Relaxed structures: Sn(100) on Zr-ended CaZrO3(010) (orthorhombic perovskite structure)

The metal film is strained to fit the substrate, and the learned potential PET-MAD placed it. DFT then relaxed the substrate's upper half and the film's two nearest planes, with the rest of the film rigid.

The strained film alone (40 Sn atoms), relaxed in r2SCAN+rVV10:
40
Lattice="0 5.7553 0 -16.6943 0 0 0 0 36.6765" pbc="T T F"
Sn -16.378 1.955 22.397
Sn -13.044 1.955 22.416
Sn -9.716 1.953 22.419
Sn -6.352 1.954 22.413
Sn -3.022 1.951 22.424
Sn -15.276 4.831 22.418
Sn -11.944 4.832 22.425
Sn -8.612 4.832 22.406
Sn -5.264 4.828 22.427
Sn -1.935 4.832 22.419
Sn -13.638 1.953 25.296
Sn -10.298 1.954 25.296
Sn -6.961 1.952 25.293
Sn -3.625 1.955 25.299
Sn -0.273 1.953 25.292
Sn -14.669 4.831 25.301
Sn -11.332 4.832 25.301
Sn -7.999 4.83 25.294
Sn -4.653 4.832 25.302
Sn -1.309 4.83 25.294
Sn -16.242 1.954 28.216
Sn -12.903 1.954 28.216
Sn -9.565 1.954 28.216
Sn -6.226 1.954 28.216
Sn -2.887 1.954 28.216
Sn -15.407 4.831 28.216
Sn -12.069 4.831 28.216
Sn -8.73 4.831 28.216
Sn -5.391 4.831 28.216
Sn -2.052 4.831 28.216
Sn -13.738 1.954 31.15
Sn -10.399 1.954 31.15
Sn -7.06 1.954 31.15
Sn -3.721 1.954 31.15
Sn -0.383 1.954 31.15
Sn -14.573 4.831 31.15
Sn -11.234 4.831 31.15
Sn -7.895 4.831 31.15
Sn -4.556 4.831 31.15
Sn -1.217 4.831 31.15

The substrate's slab alone (24 Ca, 72 O and 24 Zr atoms), relaxed in r2SCAN+rVV10:
120
Lattice="0 5.7553 0 -16.6943 0 0 0 0 36.6765" pbc="T T F"
O -13.371 2.582 5.5
O -7.806 2.582 5.5
O -2.242 2.582 5.5
O -11.671 5.46 5.5
O -6.106 5.46 5.5
O -0.542 5.46 5.5
Ca -13.778 0.357 5.663
Ca -8.213 0.357 5.663
Ca -2.648 0.357 5.663
Ca -11.264 3.235 5.663
Ca -5.7 3.235 5.663
Ca -0.135 3.235 5.663
O -15.654 1.773 7.01
O -10.09 1.773 7.01
O -4.525 1.773 7.01
O -14.953 4.651 7.01
O -9.388 4.651 7.01
O -3.823 4.651 7.01
Zr -16.676 0.017 7.43
Zr -11.111 0.017 7.43
Zr -5.546 0.017 7.43
Zr -13.931 2.894 7.43
Zr -8.366 2.894 7.43
Zr -2.801 2.894 7.43
O -12.873 1.076 7.862
O -7.308 1.076 7.862
O -1.744 1.076 7.862
O -12.169 3.954 7.863
O -6.604 3.954 7.863
O -1.04 3.954 7.863
O -16.095 0.243 9.471
O -10.53 0.243 9.471
O -4.966 0.243 9.471
Ca -11.198 2.574 9.476
Ca -5.633 2.574 9.476
Ca -0.068 2.574 9.476
O -14.512 3.121 9.471
O -8.947 3.121 9.471
O -3.382 3.121 9.471
Ca -13.844 5.451 9.476
Ca -8.279 5.451 9.476
Ca -2.714 5.451 9.476
O -12.815 1.15 11
O -7.251 1.15 11
O -1.686 1.15 11
O -12.226 4.028 11
O -6.661 4.028 11
O -1.097 4.028 11
Zr -13.915 2.876 11.458
Zr -8.351 2.876 11.458
Zr -2.786 2.876 11.458
Zr -16.691 5.753 11.459
Zr -11.126 5.753 11.459
Zr -5.561 5.753 11.459
O -15.599 1.729 11.929
O -10.034 1.729 11.929
O -4.469 1.729 11.929
O -15.007 4.607 11.929
O -9.443 4.607 11.929
O -3.878 4.607 11.929
Ca -13.988 0.3 13.465
Ca -8.423 0.3 13.465
Ca -2.859 0.3 13.465
O -13.307 2.635 13.465
O -7.742 2.635 13.465
O -2.177 2.635 13.465
Ca -16.618 3.178 13.465
Ca -11.053 3.178 13.465
Ca -5.488 3.178 13.465
O -11.734 5.513 13.465
O -6.17 5.513 13.465
O -0.605 5.513 13.465
O -15.566 1.696 14.967
O -10.001 1.696 14.967
O -4.437 1.696 14.967
O -15.04 4.574 14.966
O -9.476 4.574 14.966
O -3.911 4.574 14.966
Zr -11.132 0.015 15.444
Zr -5.567 0.015 15.444
Zr -0.002 0.015 15.444
Zr -13.91 2.892 15.444
Zr -8.345 2.892 15.444
Zr -2.78 2.892 15.444
O -12.795 1.172 15.947
O -7.23 1.172 15.947
O -1.665 1.172 15.947
O -12.247 4.049 15.948
O -6.682 4.049 15.948
O -1.117 4.049 15.948
O -16.06 0.221 17.46
O -10.495 0.221 17.46
O -4.93 0.221 17.46
O -14.546 3.099 17.46
O -8.982 3.099 17.46
O -3.417 3.099 17.46
Ca -11.286 2.624 17.583
Ca -5.721 2.624 17.583
Ca -0.157 2.624 17.583
Ca -13.755 5.502 17.583
Ca -8.19 5.502 17.583
Ca -2.625 5.502 17.583
O -12.711 1.303 19.013
O -7.146 1.303 19.013
O -1.581 1.303 19.013
O -12.33 4.181 19.013
O -6.766 4.181 19.013
O -1.201 4.181 19.013
Zr -14.04 2.866 19.369
Zr -8.476 2.866 19.369
Zr -2.911 2.866 19.369
Zr -16.565 5.743 19.369
Zr -11.001 5.743 19.369
Zr -5.436 5.743 19.369
O -15.621 1.756 19.832
O -10.056 1.756 19.832
O -4.491 1.756 19.832
O -14.985 4.634 19.832
O -9.42 4.634 19.832
O -3.855 4.634 19.832

The strained film alone (40 Sn atoms), relaxed in r2SCAN+rVV10:
40
Lattice="0 5.7553 0 -16.6943 0 0 0 0 36.6765" pbc="T T F"
Sn -16.351 1.722 22.155
Sn -13.012 1.722 22.155
Sn -9.673 1.722 22.155
Sn -6.334 1.722 22.155
Sn -2.995 1.722 22.155
Sn -15.33 4.601 22.165
Sn -11.991 4.601 22.165
Sn -8.652 4.601 22.165
Sn -5.313 4.601 22.165
Sn -1.974 4.601 22.165
Sn -13.655 1.726 25.043
Sn -10.316 1.726 25.043
Sn -6.977 1.726 25.043
Sn -3.638 1.726 25.043
Sn -0.299 1.726 25.043
Sn -14.647 4.603 25.045
Sn -11.309 4.603 25.045
Sn -7.97 4.603 25.045
Sn -4.631 4.603 25.045
Sn -1.292 4.603 25.045
Sn -16.238 1.725 27.96
Sn -12.899 1.725 27.96
Sn -9.561 1.725 27.96
Sn -6.222 1.725 27.96
Sn -2.883 1.725 27.96
Sn -15.404 4.603 27.96
Sn -12.065 4.603 27.96
Sn -8.726 4.603 27.96
Sn -5.387 4.603 27.96
Sn -2.048 4.603 27.96
Sn -13.734 1.725 30.894
Sn -10.395 1.725 30.894
Sn -7.056 1.725 30.894
Sn -3.718 1.725 30.894
Sn -0.379 1.725 30.894
Sn -14.569 4.603 30.894
Sn -11.23 4.603 30.894
Sn -7.891 4.603 30.894
Sn -4.552 4.603 30.894
Sn -1.214 4.603 30.894
